Relaxed structures: Al0.0625Ga0.9375As0.4375Sb0.5625/In0.4375Al0.1875Ga0.375As on InP(001)

Each layer is strained to the substrate's lattice, and an alloy is one quasirandom cell.

A superlattice of the two layers (Al7As35Ga29In12Sb13), relaxed in r2SCAN:
96
Lattice="8.3226 0 0 0 8.3226 0 0 0 35.1867" pbc="T T T"
Ga 4.151 4.156 0.745
Ga 0.099 0.042 0.837
Ga 4.074 0.01 0.756
Ga 0.011 4.118 0.8
As 2.114 0.006 2.268
Sb 6.22 0.015 2.264
Sb 2.102 4.157 2.343
Sb 6.22 4.16 2.332
Al 2.183 1.946 3.768
Ga 2.09 6.36 3.785
Ga 6.14 2.052 3.851
Ga 6.238 6.284 3.864
As 0.015 6.315 5.208
As 4.148 6.291 5.206
Sb 0.008 2.04 5.272
As 4.14 2.022 5.251
Ga 4.146 4.17 6.506
Ga 0.011 4.299 6.606
Ga 4.162 8.3 6.682
Ga 8.318 8.217 6.783
Sb 2.113 4.193 8.118
Sb 6.208 4.194 8.117
As 2.11 8.276 8.102
As 6.207 8.274 8.106
Ga 2.087 1.965 9.507
Ga 6.237 1.952 9.527
Ga 2.182 6.344 9.613
Ga 6.131 6.357 9.634
Sb 0.016 2.008 11.09
Sb 4.149 2.024 11.1
Sb 0.009 6.299 11.084
As 4.143 6.325 11.079
Ga 4.159 4.295 12.444
Ga 8.32 4.161 12.561
Ga 4.088 8.208 12.659
Ga 0.106 8.304 12.744
Sb 2.119 4.19 14.062
Sb 6.201 4.213 14.075
As 2.115 8.254 14.161
Sb 6.238 8.267 14.174
Al 2.191 1.984 15.51
Ga 6.122 2.104 15.597
Ga 2.069 6.278 15.67
Ga 6.266 6.212 15.777
Sb 0.01 2.142 16.991
As 4.128 2.066 16.984
As 0.03 6.166 17.14
As 4.14 6.25 17.054
In 4.156 0.025 18.615
In 4.127 4.134 18.588
Ga 0.025 4.188 18.606
In 8.322 8.287 18.678
As 6.339 4.083 20.031
As 1.973 4.078 20.095
As 2.095 0.097 20.222
As 6.222 0.084 20.206
Al 6.274 2.132 21.541
Al 2.043 2.123 21.592
In 2.055 6.21 21.619
In 6.261 6.193 21.597
As 4.181 2.206 22.88
As 8.296 2.092 22.991
As 4.165 6.143 23.123
As 8.312 6.249 23.2
Ga 4.18 4.108 24.448
Ga 8.306 4.118 24.448
In 4.184 0.075 24.453
Ga 8.298 0.059 24.46
As 2.08 4.053 25.766
As 6.247 4.145 25.845
As 1.971 0.111 25.875
As 6.349 0.011 25.955
Al 2.047 2.121 27.257
Ga 6.278 2.116 27.256
In 2.05 6.205 27.269
Ga 6.286 6.201 27.276
As 4.163 2.09 28.526
As 8.32 2.201 28.647
As 4.267 6.241 28.672
As 8.228 6.131 28.796
In 4.186 0.06 30.165
In 8.301 0.06 30.162
In 4.195 4.109 30.181
Ga 8.287 4.103 30.203
As 1.986 4.053 31.615
As 2.079 0.107 31.704
As 6.336 4.043 31.71
As 6.246 0.127 31.756
Al 2.065 2.104 33.122
In 2.041 6.216 33.092
Al 6.259 2.084 33.202
In 6.277 6.245 33.151
As 4.134 2.095 34.521
As 0.032 2.073 34.56
As 4.135 6.241 34.63
As 0.024 6.249 34.732
